Relaxed structures from a DFT study of In on Zn's site at the threading mixed (a+c) dislocation in ZnO (P63mc)

They can include metastable forms and reference structures, such as a clean host or a free molecule. Learned potentials proposed many of the starting structures, and made any amorphous part.

The defect in the dipole's cell (InO336Zn335, charge +1), relaxed in r2SCAN:
672
Lattice="19.4025 -19.5811 2.2742 19.1206 19.5811 -3.3933 0 0 10.4225" pbc="T T T"
O 17.092 12.109 -1.993
O 23.554 12.126 -1.963
O 15.593 14.997 -1.958
O 21.894 9.302 -1.879
O 20.342 12.101 -1.852
Zn 28.372 7.474 -1.759
O 18.886 14.919 -1.812
O 22.129 14.931 -1.801
Zn 13.799 10.292 -1.656
Zn 26.746 10.245 -1.599
O 17.651 17.725 -1.612
O 20.867 17.718 -1.604
Zn 15.398 7.348 -1.502
Zn 15.443 13.085 -1.454
Zn 26.894 4.731 -1.355
Zn 25.17 7.476 -1.405
Zn 16.99 10.223 -1.398
Zn 23.542 10.267 -1.352
Zn 25.196 13.062 -1.384
Zn 18.687 7.39 -1.283
Zn 18.687 13.036 -1.277
Zn 21.978 13.057 -1.254
Zn 21.959 7.427 -1.249
Zn 20.276 10.228 -1.249
Zn 17.235 15.837 -1.183
Zn 20.516 4.648 -1.086
Zn 23.747 4.663 -1.133
Zn 20.509 15.838 -1.119
Zn 35.743 0.908 -0.984
Zn 32.542 1.283 -0.96
Zn 28.885 2.088 -1.029
Zn 25.757 1.901 -0.905
Zn 19.266 18.629 -0.897
Zn 19.357 1.891 -0.818
Zn 22.561 1.888 -0.827
Zn 30.66 -0.534 -0.745
O 32.903 4.765 -0.67
Zn 21.33 -0.901 -0.489
Zn 24.53 -0.898 -0.517
Zn 27.702 -0.845 -0.531
O 8.456 1.941 -0.52
O 11.655 1.883 -0.534
Zn 34.594 3.756 -0.441
O 7.223 4.708 -0.294
Zn 26.582 -3.671 -0.172
Zn 13.008 0.55 -0.216
O 31.697 -4.402 -0.136
O 10.554 4.625 -0.129
O 9.031 7.48 -0.089
Zn 29.868 -3.542 0.024
Zn 3.65 0.923 0.025
Zn 6.85 0.935 0.008
Zn 10.029 0.875 -0.003
O 29.876 4.763 0.027
Zn 28.38 -6.429 0.15
Zn 17.029 -3.753 0.144
O 10.692 10.324 0.053
Zn 5.586 3.737 0.238
O 12.305 7.389 0.169
O 28.269 7.527 0.206
Zn 8.833 3.714 0.302
O 13.858 10.312 0.34
Zn 31.579 3.975 0.427
O 13.955 4.404 0.354
Zn 7.362 6.543 0.429
O 26.673 10.295 0.369
Zn 31.609 -6.319 0.466
Zn 12.121 3.565 0.514
O 15.466 7.364 0.496
O 15.499 13.118 0.536
O 12.335 -4.743 0.633
O 26.854 4.706 0.61
Zn 10.589 6.467 0.601
Zn 29.947 6.621 0.624
O 25.123 7.485 0.562
O 17.032 10.242 0.59
O 23.504 10.293 0.621
O 25.128 13.115 0.59
Zn 15.578 -6.588 0.68
O 33.831 -1.73 0.669
O 18.714 7.389 0.705
O 21.953 7.428 0.729
O 18.703 13.07 0.708
O 21.949 13.094 0.724
O 10.736 -7.503 0.804
O 17.245 4.543 0.784
O 23.747 4.635 0.842
Zn 12.215 9.281 0.795
Zn 28.35 9.376 0.823
O 20.278 10.243 0.767
O 17.256 15.893 0.808
Zn 33.318 -3.639 0.868
O 28.963 1.967 0.943
O 20.532 4.619 0.901
Zn 13.81 6.319 0.94
O 20.491 15.886 0.865
Zn 14.041 -3.95 1.038
O 35.758 0.998 1.001
O 32.573 1.347 1.013
Zn 13.783 12.206 0.966
O 25.795 1.844 1.079
Zn 26.788 6.591 1.095
Zn 15.364 9.26 1.082
Zn 25.154 9.346 1.15
O 19.234 18.69 1.083
O 7.588 -7.476 1.2
Zn 12.421 -6.604 1.219
O 9.292 -4.696 1.214
O 30.617 -0.566 1.207
O 16.169 1.716 1.185
O 19.378 1.827 1.169
O 22.587 1.84 1.157
Zn 28.498 3.841 1.166
Zn 18.604 9.271 1.217
Zn 21.955 9.301 1.246
Zn 17.046 12.117 1.231
Zn 15.55 14.963 1.248
Zn 17.052 6.451 1.264
Zn 23.602 6.518 1.34
Zn 23.582 12.143 1.281
Zn 20.333 12.159 1.269
Zn 10.823 -9.354 1.406
O 27.721 -0.929 1.441
Zn 35.488 -0.92 1.4
Zn 15.57 3.612 1.357
Zn 20.345 6.507 1.403
Zn 18.86 14.92 1.407
Zn 22.124 14.936 1.427
O 6.196 -4.64 1.482
O 11.332 -1.955 1.515
O 21.349 -0.967 1.495
O 24.556 -0.961 1.464
Zn 25.378 3.726 1.483
O 34.526 3.878 1.515
O 14.93 -1.372 1.557
O 18.127 -1.026 1.558
Zn 32.5 -0.636 1.576
Zn 18.893 3.712 1.561
Zn 22.165 3.721 1.589
Zn 17.631 17.681 1.613
Zn 20.846 17.695 1.623
Zn 9.256 -6.58 1.71
O 8.165 -1.827 1.658
O 12.966 0.581 1.738
Zn 10.945 -3.843 1.761
O 23.358 -3.755 1.779
O 26.627 -3.749 1.819
O 4.96 -1.832 1.753
Zn 27.46 0.998 1.785
Zn 30.697 1.498 1.785
Zn 34.228 1.962 1.807
O 20.137 -3.765 1.858
Zn 17.823 0.895 1.927
Zn 20.998 0.935 1.899
Zn 24.217 0.943 1.861
O 20.134 -14.89 2.031
O 23.356 -14.881 1.951
O 21.905 -6.549 2.028
O 25.15 -6.536 2.001
O 29.961 -3.65 2.028
O 10.047 0.95 1.969
O 3.671 0.961 2.006
O 6.876 0.983 1.987
O 21.9 -12.115 2.108
O 25.149 -12.094 2.076
O 23.57 -9.325 2.094
O 26.834 -9.296 2.136
O 28.424 -6.472 2.137
O 16.966 -3.887 2.105
Zn 7.826 -3.713 2.094
Zn 14.851 0.626 2.107
O 16.976 -14.831 2.244
O 20.34 -9.344 2.205
O 18.692 -6.596 2.222
Zn 4.632 -3.713 2.238
Zn 22.969 -1.858 2.207
Zn 26.171 -1.845 2.204
Zn 29.401 -1.722 2.17
O 5.61 3.781 2.222
Zn 19.844 -18.686 2.339
O 18.689 -12.094 2.285
Zn 19.771 -1.866 2.271
Zn 13.056 -1.471 2.339
Zn 9.83 -0.975 2.344
O 31.384 3.667 2.272
O 8.876 3.78 2.292
Zn 16.588 -1.978 2.372
Zn 6.588 -0.917 2.428
O 7.386 6.58 2.411
Zn 21.766 -15.874 2.54
O 17.112 -9.334 2.482
O 31.677 -6.322 2.469
Zn 21.771 -4.649 2.522
Zn 24.991 -4.63 2.492
Zn 3.36 -0.93 2.476
O 12.206 3.671 2.517
O 15.481 -12.081 2.626
O 15.486 -6.549 2.644
Zn 28.283 -4.544 2.613
Zn 33.056 4.639 2.588
O 10.633 6.502 2.588
O 29.861 6.518 2.59
Zn 18.58 -15.898 2.664
Zn 23.536 -13.054 2.672
Zn 25.201 -10.232 2.727
Zn 23.539 -7.442 2.671
Zn 26.779 -7.402 2.71
Zn 18.632 -4.699 2.703
Zn 11.731 1.734 2.686
Zn 2.072 1.86 2.729
Zn 5.28 1.887 2.7
Zn 8.49 1.874 2.712
Zn 20.323 -13.075 2.772
Zn 21.982 -10.265 2.768
Zn 28.433 -10.225 2.832
Zn 20.351 -7.473 2.79
O 12.263 9.281 2.79
O 28.271 9.307 2.789
O 13.917 -9.311 2.905
Zn 30.024 -7.351 2.914
O 13.842 -3.67 2.888
O 33.399 -3.569 2.877
Zn 7.236 4.678 2.931
O 13.868 6.317 2.943
Zn 17.152 -13.041 3.027
Zn 18.781 -10.257 2.961
Zn 31.581 -4.396 3.045
O 13.853 12.193 2.968
O 12.31 -12.054 3.111
Zn 17.164 -7.472 3.085
O 28.365 3.693 3.135
Zn 10.529 4.578 3.083
O 26.712 6.509 3.064
Zn 9 7.473 3.13
O 15.411 9.236 3.079
O 25.109 9.3 3.119
O 12.33 -6.511 3.187
Zn 15.504 -4.662 3.191
O 18.591 9.228 3.241
O 17.102 12.102 3.228
Zn 15.595 -10.25 3.313
Zn 30.057 4.688 3.276
O 17.083 6.41 3.256
O 23.564 6.462 3.316
O 21.972 9.257 3.262
Zn 10.639 10.331 3.27
O 23.546 12.12 3.257
O 20.341 12.192 3.292
O 15.594 14.997 3.253
O 10.735 -9.284 3.372
O 35.457 -0.853 3.378
O 15.634 3.533 3.365
O 20.341 6.49 3.39
Zn 12.227 7.373 3.378
O 18.881 14.947 3.398
O 22.132 14.955 3.407
Zn 13.992 -12.997 3.475
O 32.425 -0.596 3.539
O 25.302 3.639 3.458
Zn 13.829 4.391 3.535
Zn 28.38 7.471 3.453
Zn 14.006 -7.47 3.552
O 18.904 3.658 3.554
O 22.127 3.661 3.573
Zn 26.767 10.243 3.615
Zn 13.78 10.291 3.558
O 17.647 17.736 3.599
O 20.866 17.729 3.607
O 9.165 -6.504 3.677
O 10.803 -3.705 3.725
Zn 15.382 7.338 3.711
Zn 12.415 -10.22 3.771
O 24.145 0.86 3.844
O 27.366 0.894 3.774
O 30.612 1.341 3.756
O 34.22 2.091 3.782
Zn 25.186 7.466 3.808
Zn 16.931 10.218 3.818
Zn 15.44 13.086 3.754
Zn 25.201 13.063 3.824
Zn 12.51 -4.677 3.882
Zn 33.816 -1.853 3.88
O 17.783 0.827 3.905
O 20.951 0.863 3.879
Zn 26.899 4.726 3.857
Zn 18.653 7.337 3.941
In 20.27 10.225 3.891
Zn 23.602 10.263 3.866
Zn 18.659 13.089 3.943
Zn 17.193 4.571 3.995
Zn 21.991 7.381 3.976
Zn 22.006 13.101 3.971
Zn 17.224 15.854 4.031
Zn 10.845 -7.452 4.051
O 7.735 -3.634 4.066
O 14.77 0.57 4.067
Zn 20.515 4.643 4.121
Zn 23.755 4.649 4.083
Zn 20.509 15.854 4.096
O 4.578 -3.653 4.216
O 19.72 -1.938 4.249
O 22.922 -1.926 4.187
O 26.131 -1.922 4.183
O 29.319 -1.878 4.159
Zn 35.741 0.911 4.227
Zn 28.885 2.086 4.184
O 19.857 -18.637 4.321
O 16.588 -2.106 4.349
O 12.966 -1.331 4.303
O 9.738 -0.882 4.331
Zn 32.541 1.285 4.252
Zn 25.759 1.896 4.308
Zn 19.263 18.636 4.316
Zn 7.645 -7.456 4.445
O 6.517 -0.844 4.409
Zn 16.149 1.837 4.398
Zn 19.356 1.89 4.393
Zn 22.56 1.886 4.384
O 21.774 -15.83 4.519
Zn 9.334 -4.718 4.462
O 21.712 -4.692 4.497
O 24.965 -4.669 4.476
O 3.31 -0.87 4.457
Zn 30.66 -0.535 4.466
O 32.901 4.767 4.541
O 18.568 -15.834 4.64
O 23.538 -13.019 4.65
O 23.517 -7.451 4.648
O 28.296 -4.595 4.612
O 20.303 -13.037 4.746
O 21.957 -10.248 4.742
O 25.206 -10.215 4.708
O 26.796 -7.41 4.698
O 18.536 -4.759 4.67
Zn 6.203 -4.647 4.721
Zn 21.33 -0.901 4.722
Zn 24.53 -0.899 4.694
Zn 27.703 -0.847 4.681
O 2.025 1.913 4.707
O 5.239 1.941 4.679
O 8.457 1.942 4.691
O 11.657 1.884 4.678
O 28.468 -10.21 4.82
O 20.291 -7.486 4.759
Zn 11.251 -2.077 4.757
Zn 14.895 -1.306 4.791
Zn 18.111 -0.922 4.781
Zn 34.592 3.758 4.771
O 18.727 -10.248 4.929
O 30.087 -7.357 4.915
Zn 8.132 -1.872 4.888
O 7.223 4.708 4.918
O 17.099 -13.001 4.992
Zn 23.337 -3.692 5.006
Zn 26.582 -3.672 5.039
Zn 4.938 -1.857 4.983
Zn 13.008 0.548 4.995
Zn 18.279 -17.732 5.087
O 17.071 -7.511 5.052
O 15.345 -4.778 5.144
O 31.697 -4.403 5.076
Zn 20.139 -3.687 5.091
O 10.556 4.626 5.083
O 9.033 7.48 5.123
Zn 23.394 -14.91 5.185
Zn 25.134 -6.486 5.232
Zn 29.869 -3.543 5.236
Zn 3.65 0.925 5.236
Zn 6.851 0.937 5.219
Zn 10.03 0.877 5.208
O 29.872 4.766 5.239
Zn 20.199 -14.927 5.27
Zn 21.937 -12.117 5.346
Zn 25.154 -12.095 5.307
O 15.509 -10.273 5.279
Zn 23.579 -9.298 5.329
Zn 21.914 -6.496 5.264
O 10.697 10.324 5.266
O 13.892 -13.051 5.439
Zn 20.38 -9.32 5.447
Zn 26.813 -9.275 5.363
Zn 28.38 -6.429 5.361
Zn 17.029 -3.754 5.356
Zn 5.587 3.738 5.449
O 12.309 7.39 5.381
O 28.264 7.53 5.418
Zn 17.075 -14.891 5.491
Zn 18.761 -12.11 5.53
O 13.893 -7.524 5.517
Zn 18.733 -6.543 5.467
Zn 8.835 3.715 5.514
Zn 31.576 3.98 5.639
O 13.958 4.407 5.566
Zn 7.364 6.543 5.64
O 13.87 10.312 5.552
O 26.66 10.295 5.582
O 12.321 -10.275 5.736
Zn 17.184 -9.347 5.727
Zn 31.608 -6.32 5.677
Zn 12.124 3.566 5.727
O 15.472 7.366 5.708
O 15.507 13.114 5.743
O 12.333 -4.745 5.844
O 26.851 4.709 5.823
Zn 10.592 6.468 5.812
Zn 29.943 6.624 5.836
O 25.117 7.488 5.774
O 17.063 10.231 5.798
O 23.473 10.282 5.829
O 25.12 13.112 5.796
Zn 15.577 -12.134 5.872
Zn 15.579 -6.589 5.891
O 33.83 -1.73 5.881
O 18.718 7.416 5.918
O 21.949 7.455 5.944
O 18.725 13.05 5.919
O 21.927 13.077 5.94
O 10.737 -7.505 6.015
O 17.249 4.552 5.997
Zn 12.222 9.282 6.009
Zn 28.341 9.378 6.038
O 20.278 10.242 5.966
O 17.261 15.885 6.02
Zn 33.317 -3.64 6.08
O 20.533 4.625 6.106
O 23.744 4.642 6.056
O 20.492 15.881 6.078
Zn 14.009 -9.363 6.152
Zn 14.04 -3.955 6.248
O 35.756 1.003 6.212
O 32.572 1.348 6.225
O 28.962 1.969 6.156
Zn 13.814 6.321 6.155
Zn 13.787 12.206 6.179
O 25.794 1.847 6.291
Zn 26.783 6.594 6.309
Zn 15.379 9.263 6.301
O 19.235 18.687 6.295
Zn 12.423 -12.12 6.358
O 7.588 -7.48 6.411
Zn 12.421 -6.606 6.431
O 9.291 -4.697 6.426
O 30.616 -0.565 6.418
O 16.169 1.719 6.398
O 19.379 1.83 6.38
O 22.587 1.843 6.368
Zn 28.496 3.842 6.379
Zn 25.139 9.349 6.367
Zn 17.052 12.111 6.441
Zn 17.058 6.459 6.485
Zn 23.576 12.137 6.491
Zn 15.552 14.958 6.462
Zn 10.831 -9.356 6.619
Zn 35.483 -0.913 6.613
Zn 15.574 3.617 6.572
Zn 20.345 6.511 6.614
Zn 23.595 6.525 6.56
Zn 18.607 9.274 6.558
Zn 21.952 9.305 6.584
Zn 20.332 12.152 6.605
Zn 18.864 14.908 6.624
Zn 22.122 14.926 6.645
O 6.195 -4.639 6.693
O 11.332 -1.956 6.727
O 21.349 -0.966 6.706
O 24.556 -0.96 6.675
O 27.72 -0.929 6.652
Zn 25.376 3.729 6.697
O 34.524 3.881 6.727
O 14.932 -1.369 6.77
O 18.128 -1.024 6.769
Zn 32.498 -0.635 6.787
Zn 18.897 3.716 6.776
Zn 22.162 3.724 6.803
Zn 17.633 17.676 6.825
Zn 20.846 17.691 6.836
Zn 9.257 -6.58 6.921
O 8.166 -1.826 6.869
O 12.967 0.581 6.949
Zn 10.945 -3.844 6.973
O 23.359 -3.755 6.99
O 26.627 -3.749 7.03
O 4.962 -1.825 6.964
Zn 27.459 0.998 6.996
Zn 30.696 1.499 6.996
Zn 34.226 1.966 7.019
O 18.227 -17.666 7.063
O 20.137 -3.764 7.069
Zn 17.824 0.897 7.139
Zn 20.999 0.936 7.111
Zn 24.216 0.944 7.073
O 20.134 -14.889 7.243
O 23.356 -14.881 7.163
O 21.905 -6.548 7.239
O 25.151 -6.536 7.213
O 29.962 -3.65 7.24
O 3.671 0.965 7.217
O 6.878 0.986 7.199
O 10.048 0.95 7.18
O 21.899 -12.114 7.319
O 25.149 -12.094 7.288
O 23.571 -9.325 7.305
O 26.836 -9.297 7.348
O 28.425 -6.472 7.349
O 16.966 -3.886 7.316
Zn 7.827 -3.713 7.305
Zn 14.851 0.628 7.319
O 20.34 -9.343 7.417
O 18.691 -6.596 7.434
Zn 22.969 -1.857 7.419
Zn 26.171 -1.844 7.415
Zn 29.401 -1.721 7.382
O 5.61 3.783 7.434
O 16.974 -14.83 7.456
O 18.688 -12.094 7.496
Zn 4.64 -3.701 7.453
Zn 19.772 -1.866 7.482
O 31.382 3.67 7.484
O 8.878 3.781 7.503
Zn 19.843 -18.684 7.551
Zn 16.59 -1.977 7.583
Zn 13.057 -1.472 7.55
Zn 9.831 -0.975 7.555
Zn 6.591 -0.914 7.64
O 7.387 6.581 7.623
O 17.111 -9.334 7.694
O 31.68 -6.324 7.68
Zn 21.771 -4.649 7.733
Zn 24.991 -4.63 7.704
Zn 3.36 -0.925 7.688
O 12.21 3.673 7.73
Zn 21.766 -15.873 7.751
O 15.479 -12.08 7.838
Zn 28.284 -4.544 7.824
Zn 33.055 4.642 7.8
O 10.638 6.504 7.8
O 29.856 6.521 7.802
Zn 18.58 -15.896 7.876
Zn 23.536 -13.053 7.883
Zn 25.202 -10.231 7.939
Zn 23.54 -7.442 7.882
Zn 26.78 -7.402 7.922
O 15.485 -6.549 7.855
Zn 18.632 -4.698 7.915
Zn 11.732 1.735 7.897
Zn 2.071 1.862 7.94
Zn 5.281 1.889 7.911
Zn 8.492 1.876 7.923
Zn 20.323 -13.074 7.983
Zn 21.982 -10.265 7.979
Zn 28.437 -10.224 8.044
Zn 20.351 -7.473 8.001
O 12.273 9.284 8.003
O 28.261 9.311 8.003
O 13.914 -9.311 8.117
Zn 30.026 -7.35 8.125
O 13.841 -3.67 8.097
O 33.403 -3.572 8.088
Zn 7.237 4.679 8.142
Zn 17.151 -13.04 8.238
Zn 18.78 -10.256 8.173
O 13.878 6.323 8.157
O 13.853 12.196 8.179
O 12.307 -12.053 8.323
Zn 17.163 -7.472 8.297
Zn 31.583 -4.397 8.257
O 28.361 3.696 8.347
Zn 10.532 4.58 8.294
O 26.701 6.515 8.277
Zn 9.003 7.474 8.341
O 15.437 9.248 8.293
O 25.081 9.312 8.333
O 12.328 -6.511 8.398
Zn 15.503 -4.66 8.403
Zn 15.593 -10.248 8.525
Zn 30.054 4.691 8.487
O 17.105 6.43 8.472
O 23.543 6.478 8.532
O 18.672 9.281 8.524
Zn 10.646 10.331 8.48
O 10.729 -9.284 8.585
O 35.459 -0.857 8.59
O 15.642 3.543 8.578
O 20.341 6.476 8.592
Zn 12.233 7.375 8.589
Zn 13.99 -12.995 8.687
O 25.295 3.645 8.67
Zn 13.835 4.395 8.746
Zn 14.004 -7.469 8.764
O 32.425 -0.597 8.75
O 18.906 3.657 8.766
O 22.125 3.66 8.784
O 9.161 -6.505 8.888
O 10.803 -3.705 8.937
Zn 12.41 -10.218 8.983
O 27.364 0.897 8.985
O 30.612 1.341 8.967
O 34.222 2.088 8.993
Zn 12.51 -4.677 9.094
Zn 33.817 -1.856 9.091
O 17.783 0.828 9.116
O 20.952 0.863 9.091
O 24.145 0.861 9.055
Zn 17.204 4.589 9.204
Zn 10.842 -7.451 9.263
O 7.732 -3.636 9.277
O 14.771 0.576 9.279
O 4.574 -3.659 9.429
O 22.922 -1.925 9.398
O 26.131 -1.921 9.394
O 29.318 -1.877 9.371
O 19.856 -18.632 9.533
O 19.72 -1.937 9.46
O 12.967 -1.33 9.514
O 9.737 -0.883 9.542
O 16.588 -2.104 9.56
O 6.516 -0.846 9.621
Zn 16.152 1.844 9.607
O 21.774 -15.828 9.731
Zn 7.64 -7.455 9.659
Zn 9.332 -4.719 9.674
O 21.713 -4.692 9.708
O 24.965 -4.669 9.687
O 3.31 -0.873 9.668
O 28.296 -4.595 9.823
O 18.567 -15.831 9.851
O 23.538 -13.018 9.861
O 25.207 -10.215 9.919
O 23.518 -7.451 9.859
O 26.797 -7.41 9.909
O 18.536 -4.758 9.882
Zn 6.201 -4.652 9.935
O 2.026 1.912 9.918
O 5.239 1.94 9.89
O 20.302 -13.036 9.957
O 21.958 -10.247 9.953
O 28.471 -10.209 10.032
O 20.291 -7.486 9.97
Zn 11.252 -2.076 9.968
Zn 14.896 -1.302 10.001
Zn 18.111 -0.921 9.992
O 18.727 -10.247 10.141
O 30.087 -7.356 10.126
Zn 8.131 -1.874 10.099
O 17.098 -12.999 10.203
Zn 23.338 -3.691 10.217
Zn 4.936 -1.861 10.196
Zn 18.277 -17.728 10.299
O 17.07 -7.51 10.263
Zn 20.139 -3.687 10.302
Zn 23.394 -14.909 10.396
Zn 25.134 -6.486 10.443
O 15.344 -4.776 10.356
Zn 20.199 -14.925 10.482
Zn 25.155 -12.095 10.518
O 15.507 -10.272 10.49
Zn 23.58 -9.298 10.54
Zn 21.914 -6.496 10.475
Zn 21.937 -12.117 10.557
Zn 26.815 -9.275 10.574
Zn 17.074 -14.889 10.702
O 13.889 -13.049 10.65
Zn 18.761 -12.109 10.741
Zn 20.38 -9.319 10.658
O 13.892 -7.523 10.728
Zn 18.733 -6.542 10.678
O 12.317 -10.273 10.948
Zn 17.183 -9.346 10.938
Zn 15.575 -12.133 11.083
Zn 14.007 -9.362 11.363
Zn 12.42 -12.119 11.569
O 18.227 -17.668 12.275
